Relaxed crystal structures

NiGaTe2 (I4/mmm), relaxed in r2SCAN+rVV10:
{"group": "I4/mmm", "cell": {"a": 3.313, "c": 16.706}, "sites": [["Ni", "2a", 0, 0, 0], ["Ga", "2b", 0, 0, 0.5], ["Te", "4e", 0, 0, 0.1502]]}

NiGaTe2 (P-3m1), relaxed in r2SCAN+rVV10:
{"group": "P-3m1", "cell": {"a": 3.967, "c": 15.293}, "sites": [["Ni", "2d", "1/3", "2/3", 0.0476], ["Te", "2d", "1/3", "2/3", 0.8865], ["Ga", "2c", 0, 0, 0.421], ["Te", "2d", "1/3", "2/3", 0.3357]]}

NiGaTe2 (P3m1), relaxed in r2SCAN+rVV10:
{"group": "P3m1", "cell": {"a": 3.947, "c": 35.964}, "sites": [["Ga", "1c", "2/3", "1/3", 0], ["Ni", "1a", 0, 0, 0], ["Ni", "1b", "1/3", "2/3", 0.036], ["Ni", "1b", "1/3", "2/3", 0.964], ["Te", "1a", 0, 0, 0.0698], ["Te", "1a", 0, 0, 0.9302], ["Te", "1c", "2/3", "1/3", 0.148], ["Ni", "1b", "1/3", "2/3", 0.1831], ["Te", "1a", 0, 0, 0.2178], ["Te", "1c", "2/3", "1/3", 0.3098], ["Ga", "1b", "1/3", "2/3", 0.3463], ["Ga", "1b", "1/3", "2/3", 0.4137], ["Te", "1c", "2/3", "1/3", 0.4502], ["Te", "1b", "1/3", "2/3", 0.5495], ["Ga", "1c", "2/3", "1/3", 0.5861], ["Ga", "1c", "2/3", "1/3", 0.6534], ["Te", "1b", "1/3", "2/3", 0.69], ["Te", "1a", 0, 0, 0.7818], ["Ni", "1b", "1/3", "2/3", 0.8168], ["Te", "1c", "2/3", "1/3", 0.8517]]}

NiGaTe2 (I-42d), relaxed in r2SCAN+rVV10:
{"group": "I-42d", "cell": {"a": 5.918, "c": 11.74}, "sites": [["Ni", "4a", 0, 0, 0], ["Ga", "4b", 0, 0, 0.5], ["Te", "8d", 0.2214, 0.25, 0.125]]}

NiGaTe2 (C2/m), relaxed in r2SCAN+rVV10:
{"group": "C2/m", "cell": {"a": 7.242, "b": 4.24, "c": 12.9, "beta": 97.29}, "sites": [["Ni", "4i", 0.0981, 0, 0.41], ["Ga", "4i", 0.0486, 0, 0.2229], ["Te", "4i", 0.237, 0, 0.6024], ["Te", "4i", 0.3627, 0, 0.1268]]}

NiGaTe2 (P3m1), relaxed in r2SCAN+rVV10:
{"group": "P3m1", "cell": {"a": 3.934, "c": 35.477}, "sites": [["Ga", "1c", "2/3", "1/3", 0], ["Ni", "1b", "1/3", "2/3", 0.1081], ["Ni", "1b", "1/3", "2/3", 0.0364], ["Ni", "1b", "1/3", "2/3", 0.9686], ["Te", "1a", 0, 0, 0.0683], ["Te", "1a", 0, 0, 0.9366], ["Te", "1c", "2/3", "1/3", 0.1449], ["Ni", "1b", "1/3", "2/3", 0.183], ["Te", "1a", 0, 0, 0.2175], ["Te", "1c", "2/3", "1/3", 0.3099], ["Ga", "1b", "1/3", "2/3", 0.3471], ["Ga", "1b", "1/3", "2/3", 0.4153], ["Te", "1c", "2/3", "1/3", 0.4525], ["Te", "1b", "1/3", "2/3", 0.5532], ["Ga", "1c", "2/3", "1/3", 0.5905], ["Ga", "1c", "2/3", "1/3", 0.6587], ["Te", "1b", "1/3", "2/3", 0.6959], ["Te", "1a", 0, 0, 0.7894], ["Ni", "1b", "1/3", "2/3", 0.8248], ["Te", "1c", "2/3", "1/3", 0.8604]]}

NiGaTe2 (P3m1), relaxed in r2SCAN+rVV10:
{"group": "P3m1", "cell": {"a": 4.016, "c": 35.695}, "sites": [["Ga", "1c", "2/3", "1/3", 0], ["Ni", "1a", 0, 0, -0.0002], ["Ni", "1b", "1/3", "2/3", 0.0359], ["Ni", "1b", "1/3", "2/3", 0.9636], ["Te", "1a", 0, 0, 0.069], ["Te", "1a", 0, 0, 0.9308], ["Te", "1b", "1/3", "2/3", 0.1616], ["Ga", "1c", "2/3", "1/3", 0.1971], ["Te", "1c", "2/3", "1/3", 0.2695], ["Ni", "1a", 0, 0, 0.3065], ["Te", "1b", "1/3", "2/3", 0.3439], ["Ga", "1b", "1/3", "2/3", 0.4161], ["Te", "1c", "2/3", "1/3", 0.4519], ["Te", "1b", "1/3", "2/3", 0.5501], ["Ga", "1c", "2/3", "1/3", 0.5859], ["Te", "1c", "2/3", "1/3", 0.658], ["Ni", "1a", 0, 0, 0.6954], ["Te", "1b", "1/3", "2/3", 0.7325], ["Ga", "1b", "1/3", "2/3", 0.8048], ["Te", "1c", "2/3", "1/3", 0.8403]]}

NiGaTe2 (P-6m2), relaxed in r2SCAN+rVV10:
{"group": "P-6m2", "cell": {"a": 3.969, "c": 35.968}, "sites": [["Ga", "1e", "2/3", "1/3", 0], ["Ni", "1a", 0, 0, 0], ["Ni", "2h", "1/3", "2/3", 0.0358], ["Te", "2g", 0, 0, 0.0696], ["Te", "2i", "2/3", "1/3", 0.1498], ["Ni", "2h", "1/3", "2/3", 0.1875], ["Te", "2g", 0, 0, 0.2228], ["Ga", "2g", 0, 0, 0.2955], ["Te", "2i", "2/3", "1/3", 0.3317], ["Te", "2g", 0, 0, 0.43], ["Ga", "2i", "2/3", "1/3", 0.4663]]}

NiGaTe2 (P-3m1), relaxed in r2SCAN+rVV10:
{"group": "P-3m1", "cell": {"a": 3.956, "c": 142.178}, "sites": [["Te", "2d", "1/3", "2/3", 0.0092], ["Ni", "2c", 0, 0, 0.0181], ["Te", "2d", "2/3", "1/3", 0.027], ["Te", "2d", "1/3", "2/3", 0.0453], ["Ni", "2c", 0, 0, 0.0542], ["Te", "2d", "2/3", "1/3", 0.0631], ["Te", "2d", "1/3", "2/3", 0.0814], ["Ni", "2c", 0, 0, 0.0903], ["Te", "2d", "2/3", "1/3", 0.0992], ["Te", "2d", "1/3", "2/3", 0.1176], ["Ni", "2c", 0, 0, 0.1264], ["Te", "2d", "2/3", "1/3", 0.1352], ["Te", "2d", "1/3", "2/3", 0.1553], ["Ni", "2c", 0, 0, 0.1637], ["Ni", "2d", "1/3", "2/3", 0.1729], ["Ga", "2d", "2/3", "1/3", 0.1729], ["Ni", "2c", 0, 0, 0.1819], ["Te", "2d", "1/3", "2/3", 0.1904], ["Te", "2d", "2/3", "1/3", 0.2119], ["Ni", "2c", 0, 0, 0.2203], ["Ni", "2d", "2/3", "1/3", 0.2295], ["Ga", "2d", "1/3", "2/3", 0.2294], ["Ni", "2c", 0, 0, 0.2386], ["Te", "2d", "2/3", "1/3", 0.247], ["Te", "2d", "1/3", "2/3", 0.27], ["Ga", "2c", 0, 0, 0.2792], ["Ga", "2c", 0, 0, 0.2963], ["Te", "2d", "1/3", "2/3", 0.3055], ["Te", "2d", "2/3", "1/3", 0.3306], ["Ga", "2d", "1/3", "2/3", 0.3398], ["Ga", "2d", "1/3", "2/3", 0.3568], ["Te", "2d", "2/3", "1/3", 0.3661], ["Te", "2d", "1/3", "2/3", 0.3913], ["Ga", "2d", "2/3", "1/3", 0.4005], ["Ga", "2d", "2/3", "1/3", 0.4175], ["Te", "2d", "1/3", "2/3", 0.4267], ["Te", "2d", "2/3", "1/3", 0.4519], ["Ga", "2d", "1/3", "2/3", 0.4612], ["Ga", "2d", "1/3", "2/3", 0.4782], ["Te", "2d", "2/3", "1/3", 0.4874]]}

NiGaTe2 (Pc), relaxed in r2SCAN+rVV10:
{"group": "Pc", "cell": {"a": 13.874, "b": 4.029, "c": 6.953, "beta": 99.58}, "sites": [["Ni", "2a", 0, 0.2355, 0], ["Ni", "2a", 0.1973, 0.2612, 0.0727], ["Ga", "2a", 0.273, 0.2461, 0.4278], ["Ga", "2a", 0.7227, 0.2498, 0.2437], ["Te", "2a", 0.1106, 0.2427, 0.7076], ["Te", "2a", 0.3822, 0.2489, 0.1279], ["Te", "2a", 0.6296, 0.2498, 0.5466], ["Te", "2a", 0.9118, 0.2607, 0.3056]]}

NiGaTe2 (P3m1), relaxed in r2SCAN+rVV10:
{"group": "P3m1", "cell": {"a": 3.911, "c": 7.076}, "sites": [["Te", "1b", "1/3", "2/3", 0], ["Ni", "1a", 0, 0, 0.1714], ["Ga", "1c", "2/3", "1/3", 0.3084], ["Te", "1a", 0, 0, 0.5323]]}

NiGaTe2 (R-3m), relaxed in r2SCAN+rVV10:
{"group": "R-3m", "cell": {"a": 3.929, "c": 41.222}, "sites": [["Ni", "6c", 0, 0, 0.0655], ["Te", "6c", 0, 0, 0.1274], ["Ga", "6c", 0, 0, 0.7555], ["Te", "6c", 0, 0, 0.37]]}

NiGaTe2 (R-3m), relaxed in r2SCAN+rVV10:
{"group": "R-3m", "cell": {"a": 3.939, "c": 248.224}, "sites": [["Ni", "6c", 0, 0, 0.0827], ["Ni", "6c", 0, 0, 0.1033], ["Ni", "6c", 0, 0, 0.2642], ["Ni", "6c", 0, 0, 0.285], ["Ni", "6c", 0, 0, 0.3058], ["Ni", "6c", 0, 0, 0.3266], ["Ga", "6c", 0, 0, 0.0729], ["Ga", "6c", 0, 0, 0.127], ["Ga", "6c", 0, 0, 0.1367], ["Ga", "6c", 0, 0, 0.2545], ["Ga", "6c", 0, 0, 0.3363], ["Ga", "6c", 0, 0, 0.4951], ["Te", "6c", 0, 0, 0.0112], ["Te", "6c", 0, 0, 0.0326], ["Te", "6c", 0, 0, 0.0534], ["Te", "6c", 0, 0, 0.1565], ["Te", "6c", 0, 0, 0.1913], ["Te", "6c", 0, 0, 0.2117], ["Te", "6c", 0, 0, 0.2351], ["Te", "6c", 0, 0, 0.3558], ["Te", "6c", 0, 0, 0.3766], ["Te", "6c", 0, 0, 0.398], ["Te", "6c", 0, 0, 0.4204], ["Te", "6c", 0, 0, 0.4417]]}

NiGaTe (R-3m), relaxed in r2SCAN+rVV10:
{"group": "R-3m", "cell": {"a": 3.963, "c": 25.367}, "sites": [["Te", "6c", 0, 0, 0.1081], ["Ni", "6c", 0, 0, 0.3988], ["Ga", "6c", 0, 0, 0.3037]]}
